Relaxed crystal structures

Cs2KNiF6 (I4/mmm), relaxed in r2SCAN+U:
{"group": "I4/mmm", "cell": {"a": 6.231, "c": 9.156}, "sites": [["Cs", "4d", 0, 0.5, 0.25], ["K", "2b", 0, 0, 0.5], ["Ni", "2a", 0, 0, 0], ["F", "8h", 0.2071, 0.2071, 0], ["F", "4e", 0, 0, 0.22]]}

Li5Ni2F12 (P1), relaxed in r2SCAN+U:
{"group": "P1", "cell": {"a": 4.855, "b": 4.861, "c": 9.138, "alpha": 89.74, "beta": 74.85, "gamma": 61.01}, "sites": [["Li", "1a", 0, 0, 0], ["Li", "1a", 0.0596, 0.4553, 0.4186], ["Li", "1a", 0.2016, 0.9115, 0.6902], ["Li", "1a", 0.353, 0.3154, 0.9505], ["Li", "1a", 0.6659, 0.1532, 0.4828], ["Ni", "1a", 0.5186, 0.7335, 0.2176], ["Ni", "1a", 0.833, 0.5828, 0.7291], ["F", "1a", 0.0635, 0.6417, 0.8415], ["F", "1a", 0.1371, 0.0561, 0.3335], ["F", "1a", 0.2409, 0.2312, 0.5855], ["F", "1a", 0.2999, 0.6797, 0.1019], ["F", "1a", 0.3987, 0.9493, 0.8465], ["F", "1a", 0.4561, 0.4659, 0.337], ["F", "1a", 0.5827, 0.0049, 0.1018], ["F", "1a", 0.6295, 0.5274, 0.6001], ["F", "1a", 0.7346, 0.7854, 0.3357], ["F", "1a", 0.7753, 0.2923, 0.8404], ["F", "1a", 0.8974, 0.4074, 0.1032], ["F", "1a", 0.9164, 0.8389, 0.6]]}

Li5Ni2F12 (R3), relaxed in r2SCAN+U:
{"group": "R3", "cell": {"a": 4.903, "c": 26.116}, "sites": [["Li", "3a", 0, 0, 0], ["Li", "3a", 0, 0, 0.1049], ["Li", "3a", 0, 0, 0.2677], ["Li", "3a", 0, 0, 0.4241], ["Li", "3a", 0, 0, 0.5792], ["Ni", "3a", 0, 0, 0.6841], ["Ni", "3a", 0, 0, 0.8449], ["F", "9b", 0.0149, 0.7103, 0.8841], ["F", "9b", 0.0211, 0.6781, 0.7204], ["F", "9b", 0.0365, 0.3606, 0.3038], ["F", "9b", 0.0402, 0.3607, 0.4729]]}
